Relaxed structures from a DFT study of the gas-phase reaction Mo(MeCp)(CO)2(NO) + Si(OH)4 → Mo(OSi(OH)3)(CO)2(NO) + MeCpH; second reactant: a molecular model of a silanol, in a model with no Si-H, surface modeled: silica, MeCpH: 1-methylcyclopentadiene

They can include metastable forms and fragments. Learned potentials proposed many of the starting structures.

A free molecule (2 C, 3 H, 1 Mo, 1 N, 7 O and 1 Si atoms, singlet), relaxed in ωB97X-D3(BJ):
15
pbc="F F F"
Mo -0.475 -0.945 -0.186
C 0.095 -2.83 -0.509
O 0.392 -3.916 -0.703
C -0.869 -0.803 -2.098
O -1.101 -0.722 -3.219
N -2.152 -1.508 0.012
O -3.241 -1.864 0.234
O 1.312 -0.269 0.546
Si 1.027 1.29 0.747
O -0.651 1.212 0.497
H -1.111 1.934 0.059
O 1.428 1.897 2.206
H 1.486 1.273 2.935
O 1.549 2.353 -0.371
H 2.311 2.897 -0.15

The reactants' complex (8 C, 11 H, 1 Mo, 1 N, 7 O and 1 Si atoms, singlet), relaxed in ωB97X-D3(BJ):
29
pbc="F F F"
Mo -1.205 -0.02 -1.169
C -0.925 0.828 2.1
H 0.053 0.333 2.17
H -1.7 0.103 2.389
H -0.947 1.656 2.827
C -1.167 1.355 0.713
C -0.172 1.819 -0.199
H 0.901 1.811 -0.014
C -0.837 2.305 -1.374
H -0.354 2.736 -2.251
C -2.229 2.126 -1.194
H -3.006 2.383 -1.914
C -2.441 1.532 0.087
H -3.407 1.291 0.529
C -2.498 -0.743 -2.524
O -3.262 -1.146 -3.275
C 0.326 -0.478 -2.359
O 1.24 -0.704 -3.013
N -1.102 -1.571 -0.309
O -1.021 -2.544 0.347
O 2.63 0.205 0.769
H 3.256 0.652 1.348
Si 2.596 -1.43 0.953
O 2.378 -2.108 -0.516
H 2.792 -1.689 -1.276
O 4.024 -1.779 1.679
H 4.083 -2.632 2.119
O 1.394 -1.979 1.9
H 0.601 -2.317 1.456
